Relaxed structures from a DFT study of the reaction SnCl4(g) + H* → SnCl3* + HCl(g) (exchange with a surface group; the two bonds swap partners) at a surface Ge atom next to Si on H-covered Si(001)-2×1

They can include metastable forms and reference structures, such as a clean host or a free molecule. Learned potentials proposed many of the starting structures, and made any amorphous part.

A slab (Cl4GeH48Si111Sn), relaxed in r2SCAN+rVV10 with the first 64 atoms held:
165
Lattice="15.3748 0 0 0 15.3748 0 0 0 27.5" pbc="T T F"
H 1.922 0.789 6
H 5.766 0.789 6
H 9.609 0.789 6
H 13.453 0.789 6
H 1.922 3.055 6
H 5.766 3.055 6
H 9.609 3.055 6
H 13.453 3.055 6
H 1.922 4.633 6
H 5.766 4.633 6
H 9.609 4.633 6
H 13.453 4.633 6
H 1.922 6.899 6
H 5.766 6.899 6
H 9.609 6.899 6
H 13.453 6.899 6
H 1.922 8.476 6
H 5.766 8.476 6
H 9.609 8.476 6
H 13.453 8.476 6
H 1.922 10.742 6
H 5.766 10.742 6
H 9.609 10.742 6
H 13.453 10.742 6
H 1.922 12.32 6
H 5.766 12.32 6
H 9.609 12.32 6
H 13.453 12.32 6
H 1.922 14.586 6
H 5.766 14.586 6
H 9.609 14.586 6
H 13.453 14.586 6
Si 1.922 1.922 6.968
Si 5.766 1.922 6.968
Si 9.609 1.922 6.968
Si 13.453 1.922 6.968
Si 1.922 5.766 6.968
Si 5.766 5.766 6.968
Si 9.609 5.766 6.968
Si 13.453 5.766 6.968
Si 1.922 9.609 6.968
Si 5.766 9.609 6.968
Si 9.609 9.609 6.968
Si 13.453 9.609 6.968
Si 1.922 13.453 6.968
Si 5.766 13.453 6.968
Si 9.609 13.453 6.968
Si 13.453 13.453 6.968
Si 0 1.922 8.327
Si 3.844 1.922 8.327
Si 7.687 1.922 8.327
Si 11.531 1.922 8.327
Si 0 5.766 8.327
Si 3.844 5.766 8.327
Si 7.687 5.766 8.327
Si 11.531 5.766 8.327
Si 0 9.609 8.327
Si 3.844 9.609 8.327
Si 7.687 9.609 8.327
Si 11.531 9.609 8.327
Si 0 13.453 8.327
Si 3.844 13.453 8.327
Si 7.687 13.453 8.327
Si 11.531 13.453 8.327
Si 3.877 0 9.683
Si 7.654 0 9.683
Si 11.565 0 9.681
Si 15.342 0 9.681
Si 3.877 3.844 9.684
Si 7.654 3.845 9.686
Si 11.563 3.843 9.682
Si 15.344 3.843 9.682
Si 3.878 7.687 9.688
Si 7.653 7.687 9.687
Si 11.559 7.687 9.686
Si 15.344 7.687 9.685
Si 3.877 11.531 9.684
Si 7.654 11.53 9.686
Si 11.563 11.532 9.682
Si 15.344 11.532 9.682
Si 1.921 0 10.955
Si 9.611 0 10.953
Si 1.923 3.844 10.958
Si 9.61 3.844 10.958
Si 1.924 7.687 10.963
Si 9.605 7.687 10.966
Si 1.923 11.53 10.958
Si 9.61 11.531 10.958
Si 5.765 0 11.126
Si 13.454 0 11.12
Si 5.764 3.846 11.13
Si 13.454 3.839 11.117
Si 5.766 7.687 11.137
Si 13.452 7.688 11.121
Si 5.764 11.529 11.13
Si 13.454 11.536 11.117
Si 1.921 1.921 12.271
Si 9.611 1.92 12.27
Si 1.925 5.764 12.279
Si 9.605 5.762 12.281
Si 1.924 9.611 12.278
Si 9.606 9.613 12.28
Si 1.921 13.454 12.271
Si 9.611 13.455 12.27
Si 5.765 1.921 12.528
Si 13.454 1.919 12.521
Si 5.761 5.764 12.542
Si 13.453 5.759 12.513
Si 5.761 9.61 12.541
Si 13.453 9.616 12.514
Si 5.765 13.453 12.528
Si 13.454 13.455 12.521
Si 0.107 1.919 13.762
Si 3.731 1.92 13.765
Si 7.8 1.915 13.762
Si 11.425 1.919 13.761
Si 7.794 5.736 13.778
Si 0.101 5.76 13.758
Si 3.729 5.764 13.787
Si 11.432 5.758 13.76
Si 0.101 9.615 13.758
Si 3.729 9.611 13.786
Si 7.794 9.639 13.777
Si 11.432 9.617 13.76
Si 0.107 13.455 13.763
Si 3.732 13.454 13.766
Si 7.8 13.459 13.763
Si 11.425 13.456 13.762
Si 0.715 0 14.984
Si 3.123 0 14.986
Si 8.409 0 14.985
Si 10.817 0 14.984
Si 0.706 3.841 14.983
Si 3.112 3.834 14.99
Si 8.418 3.822 14.993
Si 10.824 3.838 14.984
Si 0.687 7.687 14.973
Si 3.089 7.688 14.989
Ge 8.437 7.688 15.003
Si 10.877 7.688 14.981
Si 0.707 11.533 14.983
Si 3.114 11.539 14.991
Si 10.823 11.536 14.985
Si 8.416 11.552 14.993
H 0.177 0 16.377
H 3.659 0.001 16.379
H 7.872 0 16.378
H 11.355 0 16.377
H 0.167 3.84 16.375
H 3.631 3.809 16.389
H 7.899 3.8 16.39
H 11.363 3.837 16.376
H 0.151 7.687 16.367
H 3.56 7.691 16.403
H 11.409 7.688 16.375
H 0.168 11.533 16.376
H 11.363 11.537 16.377
H 3.635 11.562 16.389
H 7.895 11.571 16.39
H 7.947 7.691 16.46
Cl 5.741 5.753 17.325
Cl 5.748 9.599 17.382
Sn 6.077 7.658 18.574
Cl 8.181 7.638 19.498
Cl 4.532 7.631 20.277

A slab (Cl4GeH48Si111Sn), relaxed in r2SCAN+rVV10 with the first 64 atoms held:
165
Lattice="15.3748 0 0 0 15.3748 0 0 0 27.5" pbc="T T F"
H 1.922 0.789 6
H 5.766 0.789 6
H 9.609 0.789 6
H 13.453 0.789 6
H 1.922 3.055 6
H 5.766 3.055 6
H 9.609 3.055 6
H 13.453 3.055 6
H 1.922 4.633 6
H 5.766 4.633 6
H 9.609 4.633 6
H 13.453 4.633 6
H 1.922 6.899 6
H 5.766 6.899 6
H 9.609 6.899 6
H 13.453 6.899 6
H 1.922 8.476 6
H 5.766 8.476 6
H 9.609 8.476 6
H 13.453 8.476 6
H 1.922 10.742 6
H 5.766 10.742 6
H 9.609 10.742 6
H 13.453 10.742 6
H 1.922 12.32 6
H 5.766 12.32 6
H 9.609 12.32 6
H 13.453 12.32 6
H 1.922 14.586 6
H 5.766 14.586 6
H 9.609 14.586 6
H 13.453 14.586 6
Si 1.922 1.922 6.968
Si 5.766 1.922 6.968
Si 9.609 1.922 6.968
Si 13.453 1.922 6.968
Si 1.922 5.766 6.968
Si 5.766 5.766 6.968
Si 9.609 5.766 6.968
Si 13.453 5.766 6.968
Si 1.922 9.609 6.968
Si 5.766 9.609 6.968
Si 9.609 9.609 6.968
Si 13.453 9.609 6.968
Si 1.922 13.453 6.968
Si 5.766 13.453 6.968
Si 9.609 13.453 6.968
Si 13.453 13.453 6.968
Si 0 1.922 8.327
Si 3.844 1.922 8.327
Si 7.687 1.922 8.327
Si 11.531 1.922 8.327
Si 0 5.766 8.327
Si 3.844 5.766 8.327
Si 7.687 5.766 8.327
Si 11.531 5.766 8.327
Si 0 9.609 8.327
Si 3.844 9.609 8.327
Si 7.687 9.609 8.327
Si 11.531 9.609 8.327
Si 0 13.453 8.327
Si 3.844 13.453 8.327
Si 7.687 13.453 8.327
Si 11.531 13.453 8.327
Si 3.876 0 9.683
Si 7.654 0 9.683
Si 11.565 0 9.683
Si 15.342 0 9.684
Si 3.876 3.843 9.683
Si 7.655 3.844 9.684
Si 11.565 3.843 9.683
Si 15.343 3.843 9.684
Si 3.877 7.687 9.685
Si 7.655 7.688 9.685
Si 11.561 7.687 9.687
Si 15.341 7.687 9.685
Si 3.876 11.531 9.683
Si 7.655 11.531 9.684
Si 11.565 11.531 9.683
Si 15.343 11.531 9.684
Si 1.922 0 10.958
Si 9.611 0 10.954
Si 1.922 3.844 10.959
Si 9.611 3.843 10.957
Si 1.921 7.687 10.959
Si 9.607 7.687 10.965
Si 1.922 11.531 10.958
Si 9.611 11.532 10.957
Si 5.764 0 11.123
Si 13.453 0 11.126
Si 5.764 3.842 11.124
Si 13.454 3.842 11.124
Si 5.766 7.687 11.128
Si 13.451 7.687 11.128
Si 5.764 11.532 11.124
Si 13.454 11.532 11.125
Si 1.922 1.922 12.274
Si 9.611 1.92 12.27
Si 1.921 5.766 12.275
Si 9.609 5.761 12.277
Si 1.922 9.609 12.275
Si 9.609 9.613 12.278
Si 1.921 13.453 12.274
Si 9.61 13.454 12.27
Si 5.764 1.921 12.525
Si 13.453 1.922 12.528
Si 5.762 5.762 12.527
Si 13.453 5.762 12.527
Si 5.762 9.612 12.527
Si 13.453 9.612 12.527
Si 5.764 13.454 12.525
Si 13.453 13.453 12.528
Si 0.11 1.922 13.768
Si 3.734 1.922 13.767
Si 7.797 1.915 13.76
Si 11.421 1.921 13.767
Si 7.792 5.736 13.763
Si 0.109 5.765 13.768
Si 3.733 5.765 13.769
Si 11.423 5.759 13.77
Si 0.109 9.61 13.768
Si 3.733 9.61 13.77
Si 7.793 9.638 13.763
Si 11.424 9.615 13.771
Si 0.109 13.453 13.768
Si 3.734 13.453 13.767
Si 7.797 13.459 13.76
Si 11.42 13.453 13.766
Si 0.718 0 14.988
Si 3.126 0 14.987
Si 8.404 0 14.983
Si 10.812 -0.001 14.986
Si 0.718 3.843 14.988
Si 3.126 3.843 14.988
Si 8.4 3.826 14.991
Si 10.81 3.839 14.993
Si 0.717 7.688 14.988
Si 3.126 7.687 14.989
Ge 8.41 7.687 15.002
Si 10.858 7.686 14.992
Si 0.717 11.532 14.988
Si 3.126 11.533 14.988
Si 8.4 11.549 14.991
Si 10.81 11.537 14.993
H 0.183 0 16.381
H 3.662 0 16.381
H 7.865 0 16.375
H 11.346 -0.001 16.38
H 0.182 3.843 16.381
H 3.663 3.843 16.382
H 7.847 3.813 16.377
H 11.352 3.833 16.384
H 0.181 7.688 16.381
H 3.659 7.687 16.385
H 7.822 7.686 16.424
H 11.42 7.685 16.372
H 0.182 11.532 16.381
H 3.661 11.535 16.382
H 11.352 11.547 16.385
H 7.847 11.559 16.377
Cl 9.582 5.783 18.268
Cl 9.58 9.591 18.28
Cl 6.376 7.684 18.981
Sn 8.666 7.684 19.189
Cl 9.163 7.675 21.435

A slab (Cl3GeH47Si111Sn), relaxed in r2SCAN+rVV10 with the first 64 atoms held:
163
Lattice="15.3748 0 0 0 15.3748 0 0 0 27.5" pbc="T T F"
H 1.922 0.789 6
H 5.766 0.789 6
H 9.609 0.789 6
H 13.453 0.789 6
H 1.922 3.055 6
H 5.766 3.055 6
H 9.609 3.055 6
H 13.453 3.055 6
H 1.922 4.633 6
H 5.766 4.633 6
H 9.609 4.633 6
H 13.453 4.633 6
H 1.922 6.899 6
H 5.766 6.899 6
H 9.609 6.899 6
H 13.453 6.899 6
H 1.922 8.476 6
H 5.766 8.476 6
H 9.609 8.476 6
H 13.453 8.476 6
H 1.922 10.742 6
H 5.766 10.742 6
H 9.609 10.742 6
H 13.453 10.742 6
H 1.922 12.32 6
H 5.766 12.32 6
H 9.609 12.32 6
H 13.453 12.32 6
H 1.922 14.586 6
H 5.766 14.586 6
H 9.609 14.586 6
H 13.453 14.586 6
Si 1.922 1.922 6.968
Si 5.766 1.922 6.968
Si 9.609 1.922 6.968
Si 13.453 1.922 6.968
Si 1.922 5.766 6.968
Si 5.766 5.766 6.968
Si 9.609 5.766 6.968
Si 13.453 5.766 6.968
Si 1.922 9.609 6.968
Si 5.766 9.609 6.968
Si 9.609 9.609 6.968
Si 13.453 9.609 6.968
Si 1.922 13.453 6.968
Si 5.766 13.453 6.968
Si 9.609 13.453 6.968
Si 13.453 13.453 6.968
Si 0 1.922 8.327
Si 3.844 1.922 8.327
Si 7.687 1.922 8.327
Si 11.531 1.922 8.327
Si 0 5.766 8.327
Si 3.844 5.766 8.327
Si 7.687 5.766 8.327
Si 11.531 5.766 8.327
Si 0 9.609 8.327
Si 3.844 9.609 8.327
Si 7.687 9.609 8.327
Si 11.531 9.609 8.327
Si 0 13.453 8.327
Si 3.844 13.453 8.327
Si 7.687 13.453 8.327
Si 11.531 13.453 8.327
Si 3.876 0 9.684
Si 7.653 0 9.685
Si 11.566 0 9.682
Si 15.344 0 9.683
Si 3.874 3.843 9.683
Si 7.653 3.845 9.686
Si 11.566 3.843 9.681
Si 15.344 3.843 9.683
Si 3.875 7.687 9.686
Si 7.651 7.687 9.686
Si 11.563 7.687 9.685
Si 15.345 7.687 9.685
Si 3.874 11.532 9.683
Si 7.653 11.53 9.686
Si 11.566 11.532 9.681
Si 15.345 11.531 9.683
Si 1.922 0 10.958
Si 9.611 0 10.954
Si 1.922 3.844 10.961
Si 9.612 3.838 10.955
Si 1.923 7.688 10.966
Si 9.606 7.687 10.96
Si 1.923 11.53 10.961
Si 9.612 11.537 10.954
Si 5.764 0 11.128
Si 13.454 0 11.122
Si 5.761 3.84 11.126
Si 13.454 3.84 11.121
Si 5.763 7.688 11.132
Si 13.453 7.687 11.124
Si 5.761 11.534 11.126
Si 13.454 11.535 11.121
Si 1.922 1.921 12.274
Si 9.611 1.919 12.272
Si 1.925 5.764 12.28
Si 9.614 5.761 12.272
Si 1.926 9.611 12.281
Si 9.614 9.614 12.271
Si 1.922 13.453 12.274
Si 9.612 13.456 12.273
Si 5.761 1.921 12.532
Si 13.456 1.92 12.524
Si 5.744 5.761 12.531
Si 13.458 5.761 12.52
Si 5.743 9.613 12.531
Si 13.458 9.613 12.519
Si 5.761 13.454 12.531
Si 13.456 13.455 12.524
Si 7.784 5.705 13.745
Si 7.784 9.67 13.742
Si 0.11 1.921 13.767
Si 3.73 1.923 13.773
Si 7.798 1.914 13.764
Si 11.426 1.917 13.762
Si 0.106 5.762 13.766
Si 3.725 5.766 13.792
Si 11.431 5.752 13.765
Si 0.106 9.612 13.765
Si 3.725 9.609 13.795
Si 11.431 9.622 13.764
Si 0.109 13.454 13.767
Si 3.73 13.452 13.773
Si 7.798 13.462 13.763
Si 11.426 13.457 13.764
Ge 8.441 7.688 14.911
Si 0.716 0 14.988
Si 3.124 0 14.991
Si 8.408 0 14.989
Si 10.816 0 14.988
Si 0.712 3.841 14.989
Si 3.121 3.838 15.003
Si 8.415 3.819 14.999
Si 10.821 3.834 14.989
Si 0.699 7.687 14.982
Si 3.103 7.686 15.008
Si 10.885 7.688 14.988
Si 0.71 11.533 14.989
Si 3.119 11.537 15.003
Si 10.821 11.54 14.989
Si 8.416 11.557 14.995
H 0.176 0 16.38
H 3.659 0 16.384
H 7.869 -0.001 16.381
H 11.355 0.001 16.379
H 0.167 3.84 16.379
H 3.645 3.825 16.398
H 7.884 3.824 16.39
H 11.362 3.836 16.38
H 0.153 7.687 16.372
H 3.597 7.681 16.41
H 11.361 7.689 16.401
H 0.165 11.533 16.378
H 11.354 11.531 16.383
H 3.639 11.557 16.399
H 7.888 11.55 16.388
Sn 7.264 7.707 17.243
Cl 5.804 9.537 17.447
Cl 5.84 5.858 17.505
Cl 8.567 7.759 19.179
